Relaxed structures: amorphous C40B30N30 at 3.587 g/cm³

A learned potential made each cell by melting and quenching, and DFT then relaxed it at 0 K.

A cell of the glass, at a fixed density (30 B, 40 C and 30 N atoms), relaxed in r2SCAN+rVV10:
100
Lattice="8.2771 0 0 0 8.2771 0 0 0 8.2771" pbc="T T T"
N 7.396 1.011 0.081
C 0.916 2.574 0.168
B 4.629 3.469 0.199
B 2.487 4.534 0.182
N 6.482 5.193 0.166
B 4.743 1.324 0.292
B 6.862 2.496 0.304
B 6.824 8.012 0.299
N 1.352 3.792 0.679
C 2.596 0.559 0.837
N 5.462 0.136 0.877
C 1.102 7.202 0.861
B 4.558 7.155 0.886
B 0.212 1.345 1.004
C 0.372 4.832 1.043
C 3.525 1.623 1.285
C 1.233 0.297 1.372
B 6.348 5.767 1.485
C 3.255 7.631 1.452
N 4.732 3.73 1.558
N 2.814 5.102 1.58
C 7.122 3.025 1.695
C 0.673 6.193 1.701
N 7.01 7.325 1.773
N 5.014 6.087 1.95
B 2.319 6.408 1.931
C 7.894 4.17 2.062
B 4.141 4.881 2.099
B 5.99 0.145 2.294
C 7.782 1.911 2.345
B 5.85 3.437 2.357
C 3.285 1.99 2.691
C 7.953 6.876 2.722
C 1.271 0.536 2.863
B 2.343 4.325 2.927
C 3.5 7.94 2.897
N 2.149 2.843 3.011
C 6.662 1.33 3.139
B 0.802 1.996 3.095
B 6.81 4.846 3.055
N 2.672 0.723 3.281
C 4.901 8.027 3.323
N 5.684 2.441 3.399
C 0.058 4.239 3.427
B 5.327 6.582 3.366
N 2.688 6.818 3.424
N 3.694 4.651 3.572
C 0.439 7.768 3.645
N 1.196 4.962 3.652
N 6.851 6.178 3.683
C 4.327 2.325 3.797
B 3.666 5.965 4.129
B 6.378 3.505 4.246
C 1.596 7.103 4.407
C 5.198 0.335 4.62
C 6.627 0.936 4.608
N 0.597 2.209 4.562
B 2.037 2.565 4.608
C 7.958 3.378 4.591
B 4.062 3.679 4.609
C 2.761 1.031 4.705
N 7.75 0.022 4.87
C 4.16 1.334 4.878
C 1.265 5.737 4.893
C 7.022 6.027 5.127
B 4.894 6.24 5.217
B 0.654 0.849 5.375
N 5.469 3.89 5.407
C 1.945 8.202 5.367
N 2.706 3.617 5.495
N 3.52 5.977 5.593
N 5.325 7.628 5.636
C 0.02 5.633 5.666
C 8.174 4.201 5.809
C 5.879 5.28 5.8
B 6.851 7.391 5.788
N 6.637 1.704 5.936
B 2.333 5.072 5.856
B 4.177 1.92 6.269
C 5.564 2.516 6.408
N 0.737 1.285 6.664
C 3.003 2.862 6.708
N 2.23 7.776 6.809
B 3.233 6.498 6.938
B 4.715 7.873 6.909
B 7.7 1.602 6.986
C 8.011 4.019 7.083
C 8.207 6.287 7.149
N 7.003 7.109 7.241
C 4.067 0.83 7.292
C 1.812 1.914 7.321
B 5.852 5.882 7.328
N 2.172 5.559 7.385
C 2.658 0.657 7.64
B 1.295 6.808 7.607
N 7.945 2.866 7.686
N 4.554 6.654 7.712
N 3.468 3.701 7.773
N 5.605 2.606 7.894
C 7.859 5.103 8.038

A cell of the glass, at a fixed density (30 B, 40 C and 30 N atoms), relaxed in r2SCAN+rVV10:
100
Lattice="8.2771 0 0 0 8.2771 0 0 0 8.2771" pbc="T T T"
N 3.122 5.983 0.104
B 5.677 7.603 0.101
C 6.511 1.352 0.165
C 0.136 7.47 0.244
B 6.592 5.157 0.42
N 5.437 6.19 0.364
N 5.876 3.807 0.49
C 1.052 6.387 0.463
C 6.873 2.674 0.631
B 3.046 4.587 0.656
C 0.676 5.135 0.956
C 6.477 0.23 1.081
N 1.627 4.242 1.113
C 3.429 1.842 1.288
B 2.354 6.549 1.311
C 3.827 0.386 1.391
C 1.535 0.686 1.464
C 7.727 7.86 1.474
N 7.739 5.176 1.581
B 5.065 5.931 1.698
N 2.588 7.952 1.734
B 5.154 3.738 1.801
N 4.12 4.833 1.822
N 4.435 2.513 2.017
C 2.212 1.872 2.079
B 7.074 2.646 2.199
B 1.491 3.238 2.171
C 0.411 0.441 2.313
C 5.963 0.6 2.344
B 7.303 6.776 2.469
C 4.63 0.377 2.707
N 0.137 3.026 2.677
N 5.955 6.272 2.675
N 2.339 6.018 2.774
N 6.277 3.752 2.862
B 7.676 4.363 2.86
B 3.467 4.868 3.1
C 2.268 7.371 3.108
C 4.252 1.867 3.246
C 6.675 1.222 3.27
B 8.153 1.607 3.254
N 2.251 3.95 3.359
C 0.891 7.91 3.496
C 2.794 1.775 3.58
N 7.999 7.172 3.67
B 1.614 5.206 3.872
C 4.533 7.691 3.878
B 5.293 6.24 3.964
N 0.095 5.009 4.121
B 5.675 3.742 4.193
N 4.539 4.869 4.183
C 3.139 7.711 4.176
C 2.308 2.956 4.311
N 5.031 2.381 4.396
C 2.696 0.746 4.611
C 6.069 1.283 4.609
C 1.242 0.412 4.83
C 0.243 1.52 4.83
B 7.83 6.352 4.791
C 5.084 0.21 5.038
N 0.98 2.752 5.037
B 0.039 3.989 5.162
C 2.446 5.582 5.225
N 6.229 6.312 5.189
C 2.792 6.93 5.338
N 6.748 3.905 5.406
B 3.723 4.71 5.449
N 3.11 3.317 5.507
C 7.173 1.462 5.636
C 3.78 0.891 5.73
B 4.232 2.333 5.714
C 5.571 7.39 5.913
C 1.464 7.711 5.896
N 0.383 6.727 6.018
B 6.228 5.121 6.15
B 1.814 3.173 6.314
B 6.747 2.761 6.374
B 1.469 5.644 6.381
N 4.056 7.056 6.438
N 0.893 4.343 6.48
N 4.807 4.896 6.639
N 5.247 2.549 6.832
C 3.514 0.026 6.995
B 6.728 0.772 6.99
N 6.432 7.618 7.033
B 7.694 6.843 7.223
N 1.906 2.197 7.331
C 2.047 7.942 7.273
B 8.176 4.256 7.442
N 7.219 5.363 7.371
B 4.363 6.005 7.544
C 5.335 1.342 7.632
B 4.864 3.731 7.601
C 1.995 6.414 7.63
B 0.658 1.768 7.786
C 7.859 2.9 7.856
N 3.504 3.652 7.998
C 4.422 0.269 8.168
B 2.965 2.405 8.218
C 1.064 0.358 8.273

A cell of the glass, at a fixed density (30 B, 40 C and 30 N atoms), relaxed in r2SCAN+rVV10:
100
Lattice="8.2771 0 0 0 8.2771 0 0 0 8.2771" pbc="T T T"
C 7.653 2.264 0.042
C 4.858 4.491 0.109
C 5.116 3.011 0.267
B 2.643 0.231 0.51
N 3.86 2.301 0.625
N 1.251 0.679 0.664
N 1.452 6.546 0.656
B 0.463 7.572 0.791
N 6.185 0.347 0.89
B 2.502 3.086 0.852
N 2.704 4.545 0.988
B 7.303 4.747 1.041
N 0.32 4.258 1.151
B 1.426 5.259 1.318
N 7.866 2.089 1.499
C 5.103 5.051 1.517
C 5.697 2.765 1.583
B 6.43 7.386 1.595
N 7.755 7.079 1.826
B 0.887 1.396 1.865
B 6.579 1.587 1.937
C 6.23 4.13 1.878
C 4.388 2.279 2.033
N 1.797 2.642 2.132
B 3.701 4.699 2.113
C 5.32 6.47 2.058
B 3.89 6.988 2.147
N 3.211 0.05 2.169
B 0.377 3.19 2.191
C 4.272 0.878 2.608
N 3.892 3.36 2.841
N 1.024 5.525 2.817
N 3.285 5.93 2.782
N 0.772 0.609 3.021
C 8.089 6.379 3.025
C 6.712 4.185 3.277
B 2.124 6.286 3.292
B 2.102 0.332 3.442
C 6.452 1.072 3.412
B 2.59 2.876 3.418
C 5.221 0.334 3.452
C 7.974 3.454 3.608
C 5.588 6.183 3.614
B 5.21 3.823 3.719
C 6.945 5.596 3.702
B 8.004 0.822 3.988
B 0.922 4.625 4.013
N 2.688 1.53 4.195
N 4.865 5.117 4.211
N 1.938 7.344 4.23
B 0.446 7.002 4.34
B 4.139 1.48 4.375
N 2.134 3.918 4.44
C 5.319 7.433 4.384
C 7.738 2.25 4.579
C 6.332 1.869 4.702
N 5.122 2.712 4.671
N 0.498 5.672 5.09
N 7.931 8 5.057
C 7.336 5.472 5.171
C 0.075 3.249 5.305
C 6.498 7.768 5.326
C 1.542 3.156 5.475
C 4.492 5.02 5.539
B 2.738 6.932 5.46
C 3.087 5.358 5.617
C 4.157 7.599 5.639
C 4.416 0.75 5.657
B 2.115 1.653 5.665
C 5.927 0.836 5.774
C 4.828 3.523 5.891
C 7.422 4.181 5.977
C 6.605 6.482 6.025
N 0.999 1.108 6.435
B 0.544 8.071 6.432
B 1.115 5.63 6.55
C 5.353 5.903 6.529
C 3.539 1.521 6.586
N 3.783 2.941 6.574
C 6.171 3.663 6.613
N 1.693 7.062 6.642
B 2.401 3.445 6.727
N 2.448 4.904 6.742
N 6.095 1.16 7.118
C 4.635 7.095 7.14
C 8.194 4.707 7.163
C 5.845 4.865 7.435
B 7.278 6.627 7.356
C 6.222 2.545 7.606
B 1.044 1.575 7.748
N 7.947 7.786 7.709
N 1.705 2.885 7.921
B 5.109 0.267 7.992
B 7.162 0.71 8.031
N 7.096 5.348 8.016
N 3.638 6.526 8.046
C 3.726 1.056 8.09
B 0.376 3.535 8.091
B 3.433 5.089 8.071
C 2.398 7.144 8.069

A cell of the glass, at a fixed density (30 B, 40 C and 30 N atoms), relaxed in r2SCAN+rVV10:
100
Lattice="8.2771 0 0 0 8.2771 0 0 0 8.2771" pbc="T T T"
C 6.121 1.899 0.201
C 8.187 0.84 0.264
N 4.792 4.101 0.35
N 2.838 5.171 0.424
C 3.634 2.561 0.486
N 3.214 7.912 0.476
N 5.88 7.906 0.496
C 4.217 5.373 0.616
C 6.834 0.756 0.741
C 0.586 2.132 0.823
C 6.679 2.975 0.804
C 6.141 4.208 0.789
B 8.143 6.158 0.967
N 1.124 7.145 0.998
B 0.957 0.257 1.115
N 0.657 4.881 1.105
C 2.005 5.204 1.548
C 7.789 2.683 1.631
C 1.596 1.419 1.656
B 5.835 7.106 1.746
C 3.379 7.244 1.731
C 2.907 2.047 1.806
N 4.465 6.239 1.853
N 7.037 6.247 1.982
C 1.999 6.62 1.971
C 7.345 1.343 2.134
B 8.098 4.055 2.231
B 6.58 4.77 2.206
C 3.918 1.167 2.392
N 5.012 1.831 2.568
N 2.906 3.096 2.766
B 2.258 4.429 2.799
B 0.427 0.914 2.872
C 3.725 8.13 2.919
C 6.238 1.138 2.957
N 6.097 7.944 3.016
B 4.413 3.186 3.129
N 5.352 4.472 3.171
N 0.772 4.201 3.311
B 7.301 6.897 3.27
C 1.54 6.996 3.3
B 4.4 5.614 3.374
N 0.298 7.69 3.434
C 2.584 7.995 3.784
B 1.518 3.068 3.858
N 3.086 5.132 3.862
B 4.96 7.892 3.921
C 0.906 1.681 4.18
C 6.526 1.528 4.294
N 6.72 2.908 4.429
N 7.265 5.898 4.432
B 2.002 5.988 4.423
N 4.32 3.087 4.603
B 5.614 3.809 4.553
B 0.021 4.771 4.556
N 4.818 6.555 4.557
B 2.127 0.827 4.726
N 5.342 0.838 4.891
C 0.149 7.895 4.882
B 7.77 1.005 4.993
B 3.271 4.072 5.073
N 1.863 3.664 5.201
C 2.623 7.402 5.151
C 7.724 3.508 5.289
B 5.969 5.945 5.295
C 1.3 5.023 5.445
B 4.409 1.889 5.46
B 0.708 2.676 5.502
B 7.678 6.764 5.623
C 1.393 7.847 5.639
N 3.061 1.426 5.693
B 3.909 7.039 5.812
N 5.794 4.547 5.905
B 5.829 0.141 6.114
N 6.356 7.074 6.225
N 7.161 1.071 6.415
N 3.612 4.541 6.411
C 6.959 3.837 6.517
C 2.431 1.865 6.731
N 4.473 8.153 6.669
C 0.996 1.942 6.805
N 4.936 2.421 6.775
C 3.693 5.896 6.821
B 6.473 2.348 6.938
B 4.775 3.936 6.934
C 1.197 5.345 6.9
C 0.169 6.425 6.911
C 0.96 7.754 6.999
C 0.15 0.776 7.161
C 2.405 5.959 7.581
B 6.113 6.765 7.688
C 2.624 2.73 7.809
B 7.26 4.547 7.826
N 4.739 6.075 7.803
N 7.454 6.105 7.942
C 1.171 2.872 7.989
B 0.627 4.289 7.968
B 4.408 0.183 8.066
C 4.69 1.765 8.11
C 2.027 7.323 8.062

A cell of the glass, at a fixed density (30 B, 40 C and 30 N atoms), relaxed in r2SCAN+rVV10:
100
Lattice="8.2771 0 0 0 8.2771 0 0 0 8.2771" pbc="T T T"
C 3.946 1.701 0.167
C 1.114 4.163 0.301
B 6.671 4.974 0.322
C 5.944 0.493 0.399
N 5.331 1.881 0.416
C 4.235 5.334 0.543
C 0.099 6.9 0.597
C 4.705 7.78 0.558
C 2.331 0.064 0.731
N 0.167 1.477 0.73
C 3.022 2.72 0.674
C 1.961 5.232 0.79
N 3.678 0.49 0.979
B 7.795 2.79 1.105
B 7.188 0.75 1.334
B 3.795 3.976 1.316
C 1.368 1.04 1.419
C 1.203 6.288 1.352
C 4.56 6.514 1.444
N 0.381 3.868 1.538
N 6.64 5.101 1.769
C 2.044 7.332 1.775
C 7.825 7.7 1.809
C 2.176 2.204 1.868
B 5.553 2.187 1.991
N 2.554 4.529 2.013
N 6.99 2.148 2.137
N 4.772 3.468 2.333
B 1.426 3.432 2.383
C 7.909 4.925 2.412
C 5.666 6.128 2.358
C 0.913 8.201 2.383
B 3.336 6.72 2.499
B 3.869 0.66 2.673
C 0.642 5.889 2.679
N 5.232 0.984 2.84
B 5.629 4.598 2.793
B 6.701 7.204 2.782
N 2.987 1.888 3.053
C 2.837 5.368 3.125
B 7.799 1.923 3.36
B 3.957 3.065 3.5
N 3.537 7.75 3.461
B 0.721 0.78 3.602
N 0.523 3.196 3.614
C 1.564 5.741 3.691
B 7.828 4.294 3.805
N 6.331 4.095 3.992
C 2.009 1.509 4.076
N 3.394 4.386 4.123
N 6.864 7.452 4.131
B 5.336 1.135 4.279
N 6.878 1.763 4.588
C 1.411 2.733 4.596
N 4.622 2.434 4.675
B 8.13 7.479 4.741
C 3.315 7.787 4.8
B 5.981 2.951 4.86
C 2.442 3.606 5.027
N 4.74 0.048 5.231
N 0.498 0.399 5.159
C 2.258 0.602 5.213
B 6.443 4.868 5.24
N 7.915 5.032 5.204
C 1.663 5.887 5.189
B 5.885 7.244 5.161
B 3.997 5.283 5.284
N 5.363 5.837 5.447
C 0.297 6.296 5.52
C 7.855 1.563 5.597
C 2.986 6.498 5.583
C 0.612 2.637 5.836
B 3.686 2.783 5.795
C 1.763 4.578 5.906
C 0.373 4.127 6.147
N 6.183 3.526 6.219
N 3.962 4.063 6.441
C 4.712 0.425 6.612
C 2.365 0.985 6.639
N 6.572 7.357 6.56
B 7.942 6.832 6.844
N 7.258 1.412 6.889
N 3.743 1.498 6.901
B 5.437 6.437 6.932
C 1.372 2.046 7.027
B 5.184 4.185 6.976
B 2.69 4.371 7.117
C 2.992 6.814 7.133
B 6.205 0.389 7.156
B 6.62 2.697 7.317
C 4.346 7.438 7.38
B 2.038 7.955 7.536
B 0.021 4.475 7.62
B 0.257 1.079 7.655
N 0.508 7.792 7.661
C 2.016 3.144 7.927
N 5.405 5.231 7.912
C 2.985 5.564 8.033
N 7.734 5.871 8.016
N 7.185 3.548 8.269

A cell of the glass, at a fixed density (30 B, 40 C and 30 N atoms), relaxed in r2SCAN+rVV10:
100
Lattice="8.2771 0 0 0 8.2771 0 0 0 8.2771" pbc="T T T"
C 3.92 2.338 0.308
C 2.893 1.364 0.375
B 2.45 6.51 0.39
C 0.122 6.938 0.373
C 6.036 1.415 0.493
C 7.433 2.14 0.639
N 7.289 6.083 0.564
C 0.16 1.046 0.803
B 1.529 1.785 0.939
C 5.776 3.781 0.876
N 0.664 4.403 0.876
N 2.973 5.171 0.85
N 5.103 6.081 1.022
B 6.123 6.949 1.011
B 3.353 0.094 1.115
C 5.065 2.507 1.097
C 5.929 0.184 1.375
C 7.799 5.063 1.508
N 2.016 7.339 1.546
B 1.843 4.643 1.719
C 0.552 7.247 1.705
B 4.069 5.665 1.82
N 4.576 0.373 2.032
C 7.383 2.739 2.017
C 6.7 4.115 1.965
C 0.042 0.296 2.149
C 1.579 2.479 2.323
B 5.017 1.815 2.45
N 2.538 3.514 2.379
C 0.065 6.016 2.521
C 6.87 0.404 2.55
N 0.295 2.884 2.777
C 6.529 1.805 2.865
C 3.695 3.542 2.928
N 4.52 4.647 2.864
B 2.221 6.756 2.899
N 2.159 1.369 2.988
N 1.362 5.453 2.952
N 3.67 6.608 2.955
C 5.935 4.413 3.246
C 1.012 0.599 3.306
B 4.562 7.781 3.279
C 6.293 7.717 3.509
N 4.299 2.524 3.564
C 7.35 6.516 3.579
C 1.423 7.603 3.866
B 3.99 5.65 3.989
B 3.247 1.617 4.091
N 6.68 2.309 4.213
B 8.243 2.639 4.198
B 5.598 3.279 4.273
C 6.592 5.398 4.258
B 1.468 5.016 4.434
C 3.714 0.144 4.511
N 0.431 1.231 4.525
C 0.157 7.08 4.473
N 2.963 5.029 4.771
N 0.609 3.768 4.939
N 5.316 6.006 4.888
C 2.325 7.977 4.929
C 6.414 8.227 4.91
B 7.906 0.067 5.195
B 1.708 1.139 5.273
B 6.176 1.432 5.322
N 2.607 2.327 5.31
C 0.527 6.023 5.382
B 7.858 4.817 5.475
N 5.206 3.758 5.564
C 5.559 7.258 5.677
B 4.789 5.011 5.801
C 4.353 8.182 5.851
B 1.565 3.28 6.014
B 2.805 5.589 6.099
C 2.369 7.095 6.106
N 4.842 1.173 6.22
B 3.51 1.97 6.44
C 1.004 6.871 6.525
N 6.631 2.267 6.619
C 0.211 8.143 6.663
B 5.508 3.275 6.854
N 2.041 4.437 6.905
C 3.248 7.936 6.899
B 1.131 1.071 7.029
N 0.789 2.403 6.97
N 7.815 4.482 6.995
N 4.131 5.429 6.988
C 6.126 6.84 7.024
C 2.638 0.942 7.235
B 5.988 1.111 7.273
C 6.876 8.094 7.305
B 7.752 2.882 7.382
N 3.976 3.017 7.436
B 6.778 5.393 7.57
B 3.294 4.431 7.728
B 0.837 4.817 7.728
N 1.124 6.321 7.863
B 4.768 6.478 7.905
N 5.889 4.235 7.972
C 8.042 8.22 8.102
N 3.615 7.389 8.166
